Relaxed point defects in CsYHgTe3 (Cmcm)

Each is one defect in a periodic cell, named by the atoms that it adds and removes. Nearby atoms may have rearranged, and its site needn't be the most stable one. Unless it was free, the lattice is the bulk crystal's, which may come from another functional.

One Te vacancy (Cs8Hg8Te23Y8, charge +2), relaxed in r2SCAN+rVV10:
47
Lattice="6.7257 8.3429 0 4.4838 0 11.7564 11.2095 -8.3429 0" pbc="T T T"
Y 4.401 -0.098 0.074
Y 9.046 -0.062 0.082
Te 2.245 2.049 0.443
Te 6.718 2.011 0.419
Te 8.971 -6.235 0.477
Te 11.214 2.091 0.49
Cs 11.287 -4.155 2.772
Cs 4.443 4.189 2.782
Te 17.951 -1.093 2.942
Hg 6.68 0.699 2.874
Hg 2.232 0.776 2.923
Hg 11.216 0.774 2.926
Hg 15.771 0.78 2.911
Cs 8.955 4.119 2.911
Cs 13.417 4.133 2.941
Te 4.447 -1.125 2.955
Te 8.975 -1.112 3.016
Te 13.49 -1.034 3.007
Te 6.546 2.206 5.27
Te 15.9 2.266 5.329
Te 13.47 -6.218 5.364
Te 11.207 1.862 5.485
Y 8.629 0.218 5.772
Y 13.805 0.261 5.777
Y 4.4 -0.036 5.892
Y 18.019 -0.016 5.874
Te 6.748 -2.117 6.339
Te 15.653 -2.087 6.347
Te 8.949 6.183 6.375
Te 8.827 1.029 8.733
Cs 17.933 -4.167 8.824
Hg 6.607 -0.894 8.838
Hg 15.81 -0.834 8.826
Hg 20.177 -0.771 8.808
Te 4.49 1.054 8.805
Te 13.575 1.066 8.759
Te 17.953 1.09 8.818
Cs 11.178 4.122 8.792
Cs 13.511 -4.185 8.864
Cs 8.971 -4.132 8.873
Hg 11.205 -0.174 9.364
Te 11.234 -2.173 11.243
Te 20.171 -2.125 11.241
Te 15.736 -2.13 11.279
Te 13.409 6.159 11.283
Y 17.967 -0.006 11.749
Y 11.188 8.309 11.751

One Te vacancy (Cs8Hg8Te23Y8, charge -2), relaxed in r2SCAN+rVV10:
47
Lattice="6.7257 8.3429 0 4.4838 0 11.7564 11.2095 -8.3429 0" pbc="T T T"
Y 11.241 -8.241 0.001
Y 8.928 0.047 0.106
Y 4.468 0.127 0.205
Te 8.916 -6.182 0.482
Te 11.223 2.148 0.517
Te 2.185 2.169 0.485
Te 6.758 2.104 0.605
Cs 11.244 -4.206 2.934
Te 13.466 -1.078 2.935
Te 17.895 -1.043 2.89
Hg 2.851 0.189 2.911
Hg 15.702 0.772 2.92
Cs 4.48 4.117 2.93
Cs 8.955 4.222 2.949
Cs 6.684 -4.041 2.966
Te 9.067 -1.078 2.982
Hg 6.111 0.013 2.964
Hg 11.229 0.768 2.96
Te 13.406 -6.207 5.339
Te 6.769 2.12 5.318
Te 11.239 2.145 5.403
Te 15.67 2.141 5.371
Y 4.48 0.124 5.682
Y 17.976 0.054 5.782
Y 13.456 0.015 5.893
Y 8.919 0.075 5.871
Te 15.708 -2.074 6.345
Te 9.003 6.263 6.284
Te 6.667 -2.062 6.365
Te 11.189 -2.063 6.39
Hg 20.175 -0.767 8.75
Te 4.468 1.06 8.733
Cs 13.46 -4.169 8.762
Cs 8.957 -4.124 8.825
Hg 15.701 -0.776 8.811
Hg 6.725 -0.732 8.836
Te 13.464 1.079 8.848
Te 17.923 1.082 8.788
Cs 6.748 4.14 8.802
Hg 11.219 -0.761 8.865
Te 8.988 1.057 8.896
Cs 11.221 4.173 8.921
Te 20.18 -2.044 11.236
Te 11.167 -2.072 11.339
Te 15.671 -2.081 11.27
Te 13.482 6.291 11.315
Y 17.92 0.019 11.738

One Te vacancy (Cs8Hg8Te23Y8, charge -1, atomic moments summing to 0.6 μB), relaxed in r2SCAN+rVV10:
47
Lattice="6.7257 8.3429 0 4.4838 0 11.7564 11.2095 -8.3429 0" pbc="T T T"
Y 11.241 -8.27 0.056
Y 8.923 0.032 0.052
Te 8.939 -6.201 0.507
Te 11.203 2.125 0.512
Te 2.228 2.14 0.551
Te 6.73 2.08 0.613
Cs 11.219 -4.17 2.941
Te 8.903 -1.063 2.944
Te 13.459 -1.067 2.935
Te 18.029 -1.03 2.932
Hg 2.958 0.326 2.912
Hg 11.157 0.721 2.946
Hg 15.759 0.735 2.932
Cs 4.506 4.189 2.933
Cs 6.671 -4.114 2.954
Hg 5.991 0.202 2.955
Cs 8.962 4.181 2.95
Te 13.451 -6.24 5.291
Te 6.74 2.09 5.287
Te 11.221 2.118 5.382
Te 15.692 2.124 5.37
Y 8.921 0.036 5.826
Y 17.982 0.047 5.83
Y 13.458 0.013 5.881
Y 4.489 0.133 5.899
Te 15.714 -2.074 6.348
Te 9.024 6.265 6.315
Te 6.661 -2.08 6.371
Te 11.185 -2.077 6.369
Cs 8.958 -4.151 8.809
Cs 13.46 -4.16 8.761
Hg 6.722 -0.753 8.836
Hg 11.203 -0.766 8.833
Hg 15.703 -0.766 8.81
Hg 20.189 -0.766 8.785
Te 4.484 1.096 8.829
Te 8.969 1.085 8.805
Te 13.449 1.074 8.828
Te 17.943 1.086 8.807
Cs 6.743 4.172 8.811
Cs 11.217 4.168 8.928
Te 11.15 -2.079 11.305
Te 15.672 -2.084 11.265
Te 20.191 -2.053 11.26
Te 13.491 6.282 11.313
Y 17.923 0.02 11.749
Y 8.955 0.137 11.745

One Y vacancy (Cs8Hg8Te24Y7, charge -3), relaxed in r2SCAN+rVV10:
47
Lattice="6.7257 8.3429 0 4.4838 0 11.7564 11.2095 -8.3429 0" pbc="T T T"
Te 8.723 -6.089 0.513
Te 6.768 2.087 0.491
Te 11.166 2.095 0.495
Te 2.456 2.23 0.467
Hg 2.092 0.743 2.737
Hg 15.835 0.722 2.748
Cs 11.217 -4.254 2.773
Te 4.47 -1.071 2.936
Te 8.988 -1.111 2.941
Hg 6.72 0.713 2.916
Hg 11.244 0.746 2.928
Cs 8.961 4.205 2.897
Te 13.451 -1.1 2.956
Te 17.936 -1.129 2.994
Cs 4.535 4.188 2.962
Cs 13.391 4.201 3.027
Te 13.448 -6.248 5.293
Te 6.766 2.104 5.339
Te 15.707 2.077 5.316
Te 11.193 2.101 5.387
Y 13.474 0.024 5.844
Y 17.966 -0.02 5.828
Y 4.455 0.021 5.915
Y 8.948 -0.022 5.897
Te 6.714 -2.074 6.425
Te 11.23 -2.098 6.355
Te 15.655 -2.102 6.404
Te 8.973 6.246 6.451
Cs 9.029 -4.199 8.717
Cs 13.461 -4.206 8.842
Cs 17.885 -4.19 8.781
Hg 11.177 -0.747 8.815
Hg 15.696 -0.71 8.825
Te 4.483 1.128 8.751
Te 8.97 1.098 8.786
Te 13.431 1.113 8.801
Te 17.952 1.067 8.808
Hg 6.583 -0.723 8.997
Hg 20.328 -0.747 9.005
Cs 11.204 4.256 8.969
Te 11.256 -2.095 11.249
Te 15.65 -2.089 11.247
Te 13.698 6.088 11.23
Te 19.964 -2.235 11.275
Y 13.453 0 11.749
Y 17.994 -0.002 11.744
Y 8.911 0 11.754

One Y vacancy (Cs8Hg8Te24Y7, charge -2, atomic moments summing to 0.6 μB), relaxed in r2SCAN+rVV10:
47
Lattice="6.7257 8.3429 0 4.4838 0 11.7564 11.2095 -8.3429 0" pbc="T T T"
Te 2.451 2.226 0.449
Te 8.722 -6.09 0.503
Te 6.762 2.101 0.5
Te 11.158 2.119 0.499
Hg 2.122 0.757 2.741
Cs 11.213 -4.26 2.796
Hg 15.806 0.735 2.754
Te 4.478 -1.066 2.932
Te 8.991 -1.102 2.933
Te 13.437 -1.086 2.949
Hg 6.726 0.718 2.926
Hg 11.234 0.765 2.935
Cs 8.96 4.213 2.936
Te 17.938 -1.092 2.966
Cs 4.53 4.193 2.983
Cs 13.4 4.201 3.043
Te 13.449 -6.254 5.298
Te 6.765 2.103 5.348
Te 15.705 2.077 5.321
Te 11.192 2.103 5.396
Y 13.471 0.026 5.85
Y 17.958 -0.019 5.828
Y 4.462 0.019 5.916
Y 8.951 -0.026 5.893
Te 11.231 -2.102 6.347
Te 6.715 -2.076 6.418
Te 15.657 -2.102 6.393
Te 8.969 6.252 6.446
Cs 9.022 -4.203 8.699
Cs 13.46 -4.214 8.805
Cs 17.89 -4.195 8.759
Hg 11.187 -0.765 8.809
Hg 15.694 -0.717 8.817
Te 4.481 1.091 8.779
Te 8.984 1.086 8.792
Te 13.43 1.104 8.812
Te 17.944 1.067 8.81
Cs 11.208 4.259 8.945
Hg 20.296 -0.76 9.003
Hg 6.614 -0.735 8.987
Te 11.264 -2.12 11.243
Te 15.659 -2.099 11.244
Te 13.7 6.089 11.237
Te 19.965 -2.229 11.294
Y 8.95 -0.014 11.748
Y 17.956 0.014 11.75
Y 13.452 0 11.751

One interstitial Te atom (Cs8Hg8Te25Y8, charge -2), loosely relaxed in r2SCAN+rVV10:
49
Lattice="6.7257 8.3429 0 4.4838 0 11.7564 11.2095 -8.3429 0" pbc="T T T"
Y 17.918 -0.007 0.004
Y 13.368 -0.003 0.209
Y 9 0.072 0.163
Te 9.837 2.929 0.161
Te 12.627 2.87 0.175
Te 9.123 -6.222 0.612
Te 2.178 2.17 0.565
Te 6.546 2.189 0.607
Hg 11.192 0.692 2.349
Te 4.406 -1.111 2.924
Te 17.937 -1.149 2.935
Cs 11.157 -4.15 3.032
Te 13.621 -1.306 3.004
Te 8.733 -1.225 2.984
Hg 2.189 0.726 2.964
Hg 6.658 0.714 2.983
Hg 15.671 0.668 2.983
Cs 4.471 4.053 3.068
Cs 8.869 4.149 3.328
Cs 13.423 4.125 3.417
Te 11.174 1.83 5.194
Te 13.363 -6.328 5.442
Te 15.7 1.938 5.462
Te 6.646 2.018 5.47
Y 13.39 -0.174 5.836
Y 8.931 -0.095 5.819
Y 17.895 -0.177 5.922
Y 4.405 -0.051 5.884
Te 15.647 -2.282 6.445
Te 11.12 -2.239 6.381
Te 6.625 -2.095 6.523
Te 8.985 6.127 6.493
Te 13.404 0.957 8.724
Te 8.952 1.174 8.749
Cs 15.642 4.132 8.678
Hg 11.11 -0.761 8.763
Te 17.913 0.914 8.795
Te 4.348 1.15 8.814
Cs 17.887 -4.169 8.947
Hg 15.63 -0.836 8.852
Hg 20.176 -0.834 8.911
Hg 6.66 -0.556 8.865
Cs 13.257 -4.172 9.016
Cs 11.311 4.111 8.976
Te 13.449 6.376 11.242
Te 15.643 -2.114 11.332
Te 11.177 -1.858 11.285
Te 20.159 -2.106 11.362
Y 8.908 0.094 11.718

One interstitial Te atom (Cs8Hg8Te25Y8, charge -1, atomic moments summing to 0.6 μB), loosely relaxed in r2SCAN+rVV10:
49
Lattice="6.7257 8.3429 0 4.4838 0 11.7564 11.2095 -8.3429 0" pbc="T T T"
Y 8.851 -0.01 0.044
Y 13.499 -0.075 0.08
Te 9.825 2.785 0.32
Te 12.65 2.756 0.359
Te 9.144 -6.235 0.581
Te 2.178 2.135 0.555
Te 6.511 2.16 0.57
Hg 11.207 0.852 2.467
Te 13.502 -1.2 2.943
Te 4.431 -1.125 2.931
Te 8.863 -1.103 2.938
Te 17.908 -1.138 2.934
Cs 11.166 -4.179 3.031
Cs 15.63 -4.241 3.041
Hg 2.202 0.707 2.963
Hg 6.667 0.727 2.974
Hg 15.655 0.696 2.982
Cs 8.83 4.21 3.39
Cs 13.522 4.242 3.474
Te 11.186 1.918 5.227
Te 13.378 -6.33 5.431
Te 6.632 2.03 5.457
Te 15.697 1.951 5.47
Y 8.932 -0.051 5.848
Y 13.384 -0.146 5.837
Y 17.9 -0.159 5.897
Y 4.415 -0.062 5.883
Te 15.634 -2.254 6.412
Te 11.107 -2.219 6.373
Te 6.668 -2.088 6.525
Te 8.968 6.136 6.499
Te 13.383 0.972 8.723
Hg 11.1 -0.768 8.765
Hg 15.624 -0.828 8.821
Te 17.907 0.941 8.789
Te 4.377 1.124 8.821
Te 8.942 1.16 8.765
Cs 15.65 4.099 8.782
Cs 13.306 -4.183 8.949
Cs 17.868 -4.17 8.931
Hg 20.173 -0.808 8.91
Hg 6.672 -0.602 8.898
Cs 11.287 4.116 8.899
Te 11.102 -2.002 11.241
Te 20.21 -2.169 11.331
Te 15.637 -2.052 11.328
Te 13.439 6.293 11.261
Y 8.884 0.042 11.724
Y 11.215 8.302 11.751

One interstitial Cs atom (Cs9Hg8Te24Y8, charge +1), relaxed in r2SCAN+rVV10:
49
Lattice="6.7257 8.3429 0 4.4838 0 11.7564 11.2095 -8.3429 0" pbc="T T T"
Y 11.182 -8.163 0.029
Y 13.422 0.015 0.046
Te 6.56 1.882 0.208
Te 8.904 -6.162 0.546
Te 11.118 2.069 0.517
Te 2.258 2.176 0.485
Cs 8.398 4.375 1.5
Hg 6.785 0.839 2.783
Cs 11.176 -4.157 2.924
Cs 15.69 -4.145 2.916
Te 8.94 -1.099 2.886
Te 13.447 -1.102 2.934
Te 4.446 -1.011 2.874
Hg 2.25 0.859 2.941
Cs 13.428 4.144 2.902
Te 17.985 -1.01 2.989
Hg 11.166 0.775 2.968
Hg 15.668 0.762 2.956
Cs 9.721 4.417 4.55
Te 6.844 2.152 5.238
Te 13.446 -6.073 5.348
Te 15.638 2.11 5.395
Te 11.464 1.765 5.544
Y 9.01 -0.115 5.823
Y 4.476 0.211 5.819
Y 13.623 -0.271 5.915
Y 17.922 0.168 5.913
Te 6.603 -2.068 6.201
Te 11.202 -2.24 6.355
Te 15.915 -2.203 6.406
Te 8.959 6.675 6.804
Hg 6.658 -0.388 8.406
Te 9.036 1.109 8.705
Cs 11.198 4.222 8.717
Cs 15.556 4.214 8.701
Cs 13.419 -4.105 8.823
Hg 11.178 -0.865 8.787
Hg 15.743 -0.801 8.823
Te 13.448 0.963 8.798
Te 4.512 1.407 8.797
Te 17.814 1.234 8.902
Cs 6.884 4.27 8.943
Hg 20.201 -0.288 9.192
Te 13.298 6.485 10.76
Te 11.101 -2.21 11.234
Te 15.724 -2.151 11.266
Te 20.24 -2.022 11.359
Y 8.832 -0.089 11.655
Y 13.413 -0.149 11.691

One interstitial Y atom (Cs8Hg8Te24Y9, charge +3), loosely relaxed in r2SCAN+rVV10:
49
Lattice="6.7257 8.3429 0 4.4838 0 11.7564 11.2095 -8.3429 0" pbc="T T T"
Y 4.437 -0.095 0.049
Y 8.97 -0.329 0.087
Y 17.841 0.054 0.067
Te 8.939 -6.187 0.477
Te 2.27 2.031 0.485
Te 11.242 2.036 0.638
Te 6.693 2.017 0.666
Cs 11.283 -4.178 2.904
Te 13.481 -1.031 2.927
Hg 15.74 0.816 2.915
Cs 13.434 4.165 2.945
Cs 15.667 -4.159 3.007
Te 4.467 -1.083 2.964
Te 8.98 -1.148 3.02
Te 17.921 -1.06 2.958
Hg 2.22 0.795 2.98
Hg 11.184 0.636 3.144
Hg 6.742 0.608 3.196
Cs 8.947 4.242 3.306
Te 15.705 2.203 5.329
Te 13.467 -6.178 5.4
Te 11.241 2.151 5.444
Te 6.724 2.129 5.49
Y 13.53 0.095 5.792
Y 4.435 0.039 5.918
Y 17.915 0.111 5.871
Y 8.987 0.043 5.976
Te 6.723 -2.091 6.324
Te 11.326 -1.97 6.359
Te 15.683 -1.996 6.401
Te 8.873 6.347 6.397
Cs 9.176 -4.078 8.443
Cs 10.964 4.275 8.495
Hg 6.696 -0.71 8.705
Cs 17.907 -4.165 8.817
Cs 13.527 -4.141 8.777
Hg 11.168 -0.75 8.839
Hg 15.807 -0.722 8.846
Hg 20.136 -0.731 8.866
Te 4.48 1.056 8.878
Te 8.949 1.067 8.927
Te 13.455 1.184 8.936
Te 17.955 1.156 8.869
Y 13.44 3.22 11.091
Te 11.157 -2.195 11.238
Te 13.398 6.189 11.217
Te 20.225 -2.177 11.26
Te 15.771 -2.137 11.26
Y 18.071 -0.074 11.709

One interstitial Y atom (Cs8Hg8Te24Y9, charge +2, atomic moments summing to 0.6 μB), loosely relaxed in r2SCAN+rVV10:
49
Lattice="6.7257 8.3429 0 4.4838 0 11.7564 11.2095 -8.3429 0" pbc="T T T"
Y 4.477 -0.085 0.07
Y 17.853 0.03 0.065
Y 8.97 -0.145 0.211
Te 8.955 -6.205 0.486
Te 2.258 2.023 0.488
Te 6.613 2.12 0.615
Te 11.313 2.139 0.579
Cs 11.287 -4.177 2.897
Hg 15.743 0.809 2.931
Cs 13.438 4.165 2.947
Cs 15.664 -4.168 3.003
Te 4.451 -1.098 2.978
Te 17.92 -1.067 2.97
Te 13.503 -1.04 2.95
Hg 11.175 0.654 3.012
Hg 2.222 0.78 2.979
Te 8.984 -1.188 3.074
Hg 6.76 0.629 3.063
Cs 8.933 4.218 3.259
Te 15.71 2.206 5.344
Te 13.471 -6.193 5.41
Te 6.716 2.085 5.444
Te 11.221 2.11 5.397
Y 13.517 0.099 5.808
Y 4.446 0.021 5.909
Y 17.911 0.106 5.886
Y 8.98 0.022 5.97
Te 6.716 -2.114 6.341
Te 11.324 -1.984 6.367
Te 15.682 -2 6.409
Te 8.869 6.333 6.398
Cs 9.187 -4.074 8.5
Cs 10.961 4.241 8.49
Cs 17.891 -4.168 8.826
Cs 13.532 -4.132 8.817
Hg 6.693 -0.767 8.752
Hg 11.179 -0.749 8.855
Hg 15.811 -0.74 8.87
Hg 20.14 -0.725 8.869
Te 4.489 1.046 8.872
Te 8.936 1.046 8.917
Te 13.469 1.159 8.863
Te 17.957 1.152 8.874
Y 13.439 3.184 11.001
Te 20.202 -2.165 11.265
Te 11.213 -2.147 11.269
Te 15.719 -2.094 11.299
Te 13.417 6.187 11.265
Y 18.025 -0.059 11.745

One interstitial Hg atom (Cs8Hg9Te24Y8, charge +2), relaxed in r2SCAN+rVV10:
49
Lattice="6.7257 8.3429 0 4.4838 0 11.7564 11.2095 -8.3429 0" pbc="T T T"
Y 8.911 0.145 0.019
Y 11.149 -8.254 0.089
Te 8.997 -6.126 0.522
Te 2.246 2.107 0.514
Te 6.663 2.169 0.534
Te 11.255 2.233 0.524
Hg 11.194 5.036 0.528
Te 4.482 -1.223 2.849
Te 17.912 -1.119 2.934
Te 9.02 -1.017 2.882
Te 13.443 -0.979 2.907
Hg 2.224 0.672 2.919
Hg 6.71 0.701 2.929
Hg 15.734 0.781 2.936
Cs 11.284 -4.163 2.974
Cs 15.621 -4.173 2.999
Hg 11.233 0.858 3.019
Cs 6.922 -4.201 3.181
Cs 8.793 4.101 3.229
Te 13.493 -6.345 5.361
Te 6.638 1.987 5.397
Te 15.771 2.053 5.402
Te 11.211 2.124 5.463
Y 8.96 -0.022 5.845
Y 17.958 -0.061 5.908
Y 13.483 0.002 5.884
Y 4.447 -0.113 5.956
Te 6.73 -2.167 6.35
Te 11.222 -2.116 6.306
Te 15.684 -2.125 6.386
Te 8.938 6.152 6.441
Cs 8.989 -4.222 8.585
Hg 6.797 -0.765 8.733
Hg 11.16 -0.716 8.688
Cs 13.533 -4.182 8.774
Hg 20.15 -0.787 8.848
Hg 15.714 -0.744 8.802
Te 4.513 0.994 8.845
Te 8.947 1.096 8.799
Te 13.422 1.077 8.831
Te 17.974 1.104 8.819
Cs 11.186 4.158 8.806
Cs 17.877 -4.15 8.905
Te 11.305 -2.113 11.16
Te 13.34 6.199 11.194
Te 20.215 -2.097 11.311
Te 15.686 -1.893 11.328
Y 18.08 0.033 11.728
Y 8.946 0.082 11.728

One interstitial Hg atom (Cs8Hg9Te24Y8, charge +1, atomic moments summing to 0.6 μB), relaxed in r2SCAN+rVV10:
49
Lattice="6.7257 8.3429 0 4.4838 0 11.7564 11.2095 -8.3429 0" pbc="T T T"
Y 11.152 -8.266 0.048
Y 4.473 -0.012 0.012
Y 8.954 0.047 0.001
Te 8.952 -6.171 0.51
Te 11.245 2.046 0.509
Te 2.259 2.091 0.496
Te 6.695 2.106 0.512
Hg 11.192 4.977 0.613
Cs 11.248 -4.161 2.933
Te 8.975 -1.057 2.918
Te 17.927 -1.097 2.937
Te 13.473 -1.049 2.937
Hg 2.216 0.744 2.941
Hg 15.727 0.773 2.931
Cs 15.667 -4.187 2.976
Te 4.48 -1.095 2.96
Hg 6.727 0.766 2.963
Hg 11.227 0.753 3.013
Cs 6.86 -4.203 3.146
Cs 8.836 4.126 3.17
Te 13.458 -6.267 5.388
Te 6.691 2.058 5.438
Te 11.216 2.107 5.432
Te 15.754 2.079 5.391
Y 4.452 -0.026 5.926
Y 8.963 -0.009 5.867
Y 13.485 0.009 5.883
Y 17.953 -0.028 5.9
Te 6.711 -2.116 6.345
Te 11.229 -2.097 6.309
Te 15.692 -2.105 6.38
Te 8.951 6.209 6.42
Cs 8.996 -4.161 8.632
Hg 6.727 -0.717 8.737
Hg 11.233 -0.685 8.698
Cs 13.496 -4.166 8.766
Hg 15.711 -0.752 8.821
Hg 20.16 -0.768 8.85
Te 4.47 1.075 8.838
Te 8.963 1.073 8.835
Te 13.48 1.113 8.826
Te 17.951 1.096 8.831
Cs 11.18 4.154 8.79
Cs 17.918 -4.163 8.867
Te 11.325 -2.102 11.131
Te 13.304 6.241 11.172
Te 20.211 -2.122 11.288
Te 15.694 -2.043 11.29
Y 18.021 -0.028 11.74

Te in place of one Cs atom (Cs7Hg8Te25Y8, charge +1), relaxed in r2SCAN+rVV10:
48
Lattice="6.7257 8.3429 0 4.4838 0 11.7564 11.2095 -8.3429 0" pbc="T T T"
Y 13.273 -0.122 0.007
Te 2.289 2.149 0.439
Te 11.237 2.122 0.443
Te 6.751 2.172 0.478
Te 9.149 -6.311 0.728
Te 10.2 -4.918 2.921
Cs 15.631 -4.144 2.932
Te 13.146 -1.292 2.919
Te 8.955 -1.052 2.897
Te 4.443 -0.958 2.928
Hg 6.761 0.794 2.925
Hg 11.115 0.838 2.911
Hg 2.206 0.997 2.943
Cs 9.016 4.16 2.918
Cs 13.275 4.279 2.905
Te 18.094 -1.126 2.959
Hg 15.562 0.014 2.952
Te 15.866 2.046 5.134
Te 11.228 2.136 5.367
Te 6.745 2.182 5.362
Te 13.499 -6.191 5.452
Y 13.245 -0.104 5.841
Y 8.915 0.046 5.835
Y 18.155 -0.039 5.909
Y 4.549 0.052 5.868
Te 11.112 -2.149 6.315
Te 15.705 -1.94 6.338
Te 6.737 -2.088 6.367
Te 9.081 6.204 6.396
Te 13.46 1.083 8.706
Cs 8.988 -4.191 8.757
Cs 13.455 -4.147 8.771
Cs 17.957 -4.101 8.797
Hg 11.182 -0.762 8.751
Hg 6.771 -0.739 8.81
Hg 20.245 -0.736 8.809
Te 8.987 1.123 8.78
Hg 15.678 -0.779 8.877
Te 4.531 1.105 8.856
Te 17.957 1.062 8.874
Cs 11.246 4.202 8.888
Te 11.24 -2.084 11.21
Te 13.584 6.202 11.238
Te 15.615 -2.175 11.285
Te 20.202 -1.984 11.308
Y 4.71 -0.058 11.745
Y 13.41 0.047 11.736
Y 9.033 0.054 11.731

Te in place of one Cs atom (Cs7Hg8Te25Y8, charge -1), loosely relaxed in r2SCAN+rVV10:
48
Lattice="6.7257 8.3429 0 4.4838 0 11.7564 11.2095 -8.3429 0" pbc="T T T"
Y 8.924 0.007 0.022
Te 8.922 -6.309 0.434
Te 11.165 2.143 0.433
Te 2.186 2.021 0.463
Te 6.66 2.118 0.508
Cs 6.864 -4.185 2.889
Te 4.509 -1.121 2.914
Te 8.998 -1.077 2.93
Te 17.947 -1.145 2.928
Te 13.416 -0.963 2.942
Hg 6.822 0.723 2.941
Hg 2.281 0.774 2.936
Hg 11.13 0.884 2.92
Hg 16.222 1.097 2.914
Cs 8.941 4.141 2.945
Cs 15.581 -4.207 2.993
Te 11.981 -3.317 2.962
Te 13.417 -6.351 5.426
Te 6.684 2.073 5.402
Te 11.186 2.135 5.412
Te 15.671 2.05 5.391
Y 4.464 -0.063 5.84
Y 17.912 -0.085 5.865
Y 8.968 -0.015 5.88
Y 13.387 -0.007 6.033
Te 11.233 -2.189 6.132
Te 6.722 -2.149 6.364
Te 15.632 -2.117 6.42
Te 8.938 6.155 6.389
Hg 11.148 -0.853 8.611
Cs 8.988 -4.166 8.743
Cs 13.423 -4.183 8.824
Hg 6.71 -0.792 8.808
Hg 20.125 -0.815 8.822
Te 4.441 1.015 8.803
Te 17.893 1.046 8.772
Te 8.908 1.072 8.819
Te 13.408 1.107 8.846
Cs 11.17 4.148 8.835
Cs 17.862 -4.199 8.862
Hg 15.592 -0.877 8.978
Te 11.201 -2.082 11.185
Te 13.44 6.169 11.239
Te 20.115 -2.152 11.273
Te 15.682 -2.184 11.455
Y 17.841 -0.026 11.622
Y 8.946 -0.017 11.741
Y 11.196 8.266 11.723

Te in place of one Cs atom (Cs7Hg8Te25Y8, charge -3), loosely relaxed in r2SCAN+rVV10:
48
Lattice="6.7257 8.3429 0 4.4838 0 11.7564 11.2095 -8.3429 0" pbc="T T T"
Y 17.933 -0.016 0.039
Y 8.91 0.07 0.04
Y 13.489 0.01 0.083
Te 9.033 -6.238 0.409
Te 2.202 2.06 0.505
Te 6.648 2.243 0.464
Te 11.235 2.159 0.498
Cs 6.991 -4.149 2.899
Te 9.129 -1.162 2.894
Te 13.426 -1.13 2.938
Te 4.59 -1 2.91
Hg 7.142 0.841 2.909
Hg 11.29 0.806 2.924
Hg 15.501 0.803 2.907
Cs 9.006 4.248 2.949
Cs 15.454 -4.232 3.01
Te 17.851 -1.108 2.951
Hg 2.189 0.705 2.96
Te 11.123 -3.701 3.136
Te 13.412 -6.341 5.445
Te 6.715 2.107 5.427
Te 11.234 2.099 5.389
Te 15.637 1.972 5.462
Te 11.179 -2.428 5.796
Y 4.487 -0.009 5.825
Y 9.032 -0.056 5.865
Y 17.874 -0.042 5.887
Y 13.36 -0.115 5.982
Te 6.723 -2.124 6.356
Te 8.954 6.191 6.392
Te 15.656 -2.163 6.463
Hg 11.224 -0.864 8.38
Cs 9.045 -4.13 8.701
Cs 13.403 -4.153 8.843
Hg 20.154 -0.774 8.833
Hg 6.744 -0.735 8.796
Te 4.466 1.045 8.814
Te 17.92 1.033 8.831
Te 8.923 1.119 8.805
Cs 11.228 4.151 8.818
Cs 17.891 -4.17 8.904
Te 13.514 1.134 8.861
Hg 15.641 -0.829 8.972
Te 11.211 -1.993 11.137
Te 13.47 6.229 11.234
Te 20.181 -2.144 11.276
Te 15.681 -2.118 11.425
Y 8.991 0.053 11.728

Te in place of one Cs atom (Cs7Hg8Te25Y8, charge -2, atomic moments summing to 0.5 μB), loosely relaxed in r2SCAN+rVV10:
48
Lattice="6.7257 8.3429 0 4.4838 0 11.7564 11.2095 -8.3429 0" pbc="T T T"
Y 8.929 0.032 0.01
Y 6.723 8.307 0.008
Te 8.996 -6.261 0.418
Te 2.213 2.04 0.475
Te 6.664 2.171 0.492
Te 11.205 2.153 0.461
Cs 6.94 -4.145 2.869
Te 4.51 -1.073 2.915
Te 13.417 -1.054 2.943
Te 17.88 -1.128 2.94
Te 9.009 -1.04 2.921
Hg 2.17 0.762 2.949
Hg 6.861 0.78 2.935
Hg 15.708 0.847 2.908
Hg 11.224 0.856 2.921
Cs 15.474 -4.211 3.005
Te 11.563 -3.523 3.05
Cs 8.954 4.181 2.95
Te 13.439 -6.353 5.45
Te 15.684 2.044 5.408
Te 6.712 2.088 5.423
Te 11.231 2.124 5.4
Y 4.487 -0.046 5.838
Te 11.237 -2.308 5.92
Y 17.902 -0.051 5.874
Y 9.025 -0.034 5.895
Y 13.402 -0.044 5.989
Te 6.742 -2.137 6.36
Te 8.951 6.17 6.39
Te 15.662 -2.126 6.455
Hg 11.191 -0.873 8.456
Cs 9.027 -4.151 8.713
Cs 13.429 -4.162 8.832
Hg 6.731 -0.768 8.805
Hg 20.15 -0.79 8.821
Te 4.465 1.031 8.807
Te 17.917 1.041 8.808
Te 8.922 1.095 8.824
Te 13.472 1.104 8.845
Cs 11.208 4.142 8.828
Cs 17.887 -4.177 8.892
Hg 15.645 -0.867 9.012
Te 11.214 -2.036 11.139
Te 13.456 6.194 11.24
Te 20.157 -2.138 11.271
Te 15.687 -2.17 11.485
Y 8.975 0.003 11.737
Y 17.92 0.002 11.745

Te in place of one Y atom (Cs8Hg8Te25Y7, charge -1), relaxed in r2SCAN+rVV10:
48
Lattice="6.7257 8.3429 0 4.4838 0 11.7564 11.2095 -8.3429 0" pbc="T T T"
Y 13.447 -0.025 0.057
Te 6.729 2.129 0.444
Te 2.174 2.018 0.514
Te 11.223 2.11 0.504
Te 9.026 -6.359 0.588
Te 4.501 -1.1 2.825
Cs 15.639 -4.228 2.923
Te 8.981 -1.106 2.903
Hg 6.747 0.737 2.871
Hg 11.221 0.738 2.941
Cs 8.99 4.179 2.892
Cs 11.189 -4.236 2.987
Te 13.429 -1.119 2.991
Hg 2.097 0.596 2.976
Cs 13.485 4.125 2.969
Hg 15.806 0.608 3.052
Te 17.908 -1.278 3.322
Te 13.433 -6.225 5.345
Te 6.766 2.113 5.278
Te 11.224 2.104 5.371
Te 15.671 2.111 5.452
Y 4.478 -0.008 5.753
Y 8.959 0.005 5.841
Y 13.462 0 5.909
Y 17.943 0.012 5.998
Te 6.749 -2.105 6.302
Te 11.199 -2.098 6.379
Te 8.99 6.23 6.405
Te 15.652 -2.11 6.475
Te 4.51 1.28 8.428
Hg 6.614 -0.602 8.7
Cs 8.936 -4.121 8.782
Hg 11.2 -0.734 8.809
Hg 20.321 -0.593 8.776
Te 8.991 1.123 8.759
Te 13.44 1.11 8.847
Cs 6.78 4.231 8.827
Cs 11.232 4.241 8.763
Cs 13.428 -4.174 8.858
Hg 15.673 -0.733 8.881
Te 17.92 1.105 8.928
Te 11.199 -2.107 11.245
Te 20.246 -2.014 11.238
Te 13.394 6.361 11.163
Te 15.691 -2.125 11.307
Y 8.973 0.027 11.694
Te 4.485 0.002 11.753
Y 13.452 0.002 11.753
